Relaxed structures from a DFT study of the aqueous equilibrium [TeO(OH)5]⁻ + C2H2O4 ⇌ [TeO(C2O4)(OH)3]⁻ + 2 H2O; ligand, in any protonation state: oxalate

They can include metastable forms and fragments. Learned potentials proposed many of the starting structures.

A dissolved species (2 C, 3 H, 8 O and 1 Te atoms, charge -1, singlet), relaxed in B3LYP-D4 in a continuum of water:
14
pbc="F F F"
Te -0.066 -0.656 0.664
O -0.761 2.237 -2.182
C -0.323 1.461 -1.355
O -1.044 0.562 -0.739
C 1.18 1.472 -0.948
O 1.497 0.586 -0.045
O 1.961 2.255 -1.453
O 1.052 -1.553 1.812
O -1.835 -1.44 0.977
O -0.609 0.82 1.86
O 0.195 -1.777 -0.952
H -1.955 -2.206 0.385
H -0.143 0.703 2.71
H 0.853 -2.465 -0.734

A dissolved species (2 C, 5 H, 9 O and 1 Te atoms, charge -1, singlet), relaxed in B3LYP-D4 in a continuum of water:
17
pbc="F F F"
Te 0.934 -0.256 -0.016
O -0.401 1.139 0.708
C -1.681 1.4 0.489
O -2.246 2.232 1.179
C -2.454 0.701 -0.665
O -3.565 0.231 -0.367
O -1.912 0.732 -1.805
O -0.494 -1.597 -0.211
O 2.362 -1.496 -0.521
O 2.277 1.164 0.092
O 1.107 -0.642 1.913
O 0.644 0.292 -1.846
H -0.337 0.532 -1.939
H -0.715 -1.97 0.663
H 1.986 -2.378 -0.702
H 2.655 1.191 0.991
H 1.839 -1.276 2.037

A dissolved species (2 C, 3 H, 8 O and 1 Te atoms, charge -1, singlet), relaxed in B3LYP-D4 in a continuum of water:
14
pbc="F F F"
Te -0.696 -0.596 -0.434
O 1.662 0.302 2.84
C 1.078 0.22 1.777
O 0.126 -0.633 1.518
C 1.427 1.171 0.594
O 0.729 0.965 -0.492
O 2.281 2.028 0.704
O -1.832 -1.991 -0.081
O -1.961 0.791 0.193
O 0.882 -1.624 -1.035
O -1.004 -0.161 -2.323
H -1.578 1.681 0.089
H 0.669 -2.573 -0.949
H -1.784 0.419 -2.401

A dissolved species (2 C, 3 H, 8 O and 1 Te atoms, charge -1, singlet), relaxed in B3LYP-D4 in a continuum of water:
14
pbc="F F F"
Te -0.177 0.658 0.553
O 1.316 -1.412 -2.688
C 0.712 -0.967 -1.732
O 1.114 0.05 -1.016
C -0.637 -1.603 -1.27
O -1.187 -1.035 -0.233
O -1.105 -2.559 -1.86
O -1.134 1.806 -0.527
O -1.372 0.658 2.105
O 1.185 1.94 1.155
O 0.785 -0.652 1.666
H -2.128 1.242 1.911
H 1.02 2.794 0.713
H 1.61 -0.92 1.223

A dissolved species with 12 outer waters (2 C, 27 H, 20 O and 1 Te atoms, charge -1, singlet), relaxed in B3LYP-D4 in a continuum of water:
50
pbc="F F F"
Te -0.971 -0.003 -0.501
O -3.27 2.546 -2.773
C -2.41 1.929 -2.169
O -2.645 0.876 -1.443
C -0.916 2.369 -2.221
O -0.111 1.62 -1.516
O -0.566 3.333 -2.871
O 0.671 -0.557 0.166
O -2.228 -1.235 0.314
O -1.371 1.326 0.884
O -0.921 -1.004 -2.176
H -1.935 -2.198 0.179
H -1.368 0.895 1.8
H -0.04 -1.489 -2.289
O -1.255 0.354 3.334
H -1.853 -0.401 3.442
H -0.343 -0.031 3.286
O 1.237 -3.167 0.104
H 1.712 -3.302 0.955
H 1.017 -2.198 0.12
O 2.715 1.794 2.245
H 1.951 2.367 1.996
H 2.997 1.408 1.389
O 1.264 -0.535 2.783
H 1.836 0.269 2.789
H 0.974 -0.573 1.833
O 3.124 0.405 -0.246
H 3.676 -0.317 0.09
H 2.19 0.081 -0.129
O -3.083 4.9 -4.354
H -4.014 5.043 -4.579
H -3.087 4.092 -3.8
O -1.422 -3.725 0.083
H -1.637 -4.1 -0.785
H -0.432 -3.637 0.092
O 2.478 -3.019 2.618
H 2.084 -2.127 2.782
H 2.116 -3.585 3.316
O 0.54 3.289 1.369
H 0.123 3.845 2.044
H -0.142 2.615 1.143
O -4.208 -0.495 2.129
H -3.934 0.364 2.483
H -3.502 -0.727 1.488
O 1.317 -2.335 -2.636
H 1.997 -1.626 -2.757
H 1.533 -2.765 -1.785
O 3.032 -0.214 -2.946
H 3.159 0.074 -2.01
H 3.92 -0.426 -3.27

A dissolved species with 12 outer waters (2 C, 29 H, 21 O and 1 Te atoms, charge -1, singlet), relaxed in B3LYP-D4 in a continuum of water:
53
pbc="F F F"
Te 0.51 -0.364 -0.639
O -0.751 1.114 0.157
C -2.037 1.349 0.088
O -2.571 2.119 0.88
C -2.91 0.738 -1.045
O -4.029 0.295 -0.696
O -2.463 0.801 -2.214
O -0.967 -1.616 -0.553
O 1.752 -1.726 -1.26
O 1.835 1.071 -0.724
O 0.922 -0.71 1.248
O 0.028 0.098 -2.47
H -0.921 0.434 -2.48
H -1.321 -1.704 0.396
H 2.397 -1.379 -1.966
H 2.216 1.321 0.174
H 1.843 -1.097 1.32
O 0.846 1.144 3.227
H 0.763 0.548 2.446
H 0.197 1.876 3.081
O -4.482 -0.692 1.786
H -4.361 -0.237 0.915
H -4.513 0.023 2.44
O -5.497 -1.104 -2.575
H -4.975 -0.597 -1.909
H -6.175 -1.562 -2.057
O -0.942 -0.832 4.175
H -0.455 -1.487 4.697
H -0.287 -0.122 3.987
O 3.455 -0.96 -3.088
H 4.218 -0.532 -2.67
H 2.994 -0.238 -3.592
O 2.295 3.073 -2.571
H 3.201 3.368 -2.392
H 2.105 2.402 -1.875
O 2.91 1.971 1.536
H 2.281 1.756 2.265
H 3.734 1.517 1.771
O -0.925 3.199 2.83
H -1.539 2.843 2.146
H -1.481 3.364 3.606
O 1.929 0.919 -4.316
H 1.172 0.608 -3.773
H 2.168 1.764 -3.872
O 3.324 -1.904 1.145
H 4.077 -1.293 1.148
H 3.114 -2.038 0.2
O -2.015 -1.921 1.832
H -2.908 -1.499 1.843
H -1.552 -1.541 2.614
O 0.894 -4.337 -1.729
H 1.178 -3.411 -1.567
H 1.715 -4.812 -1.924
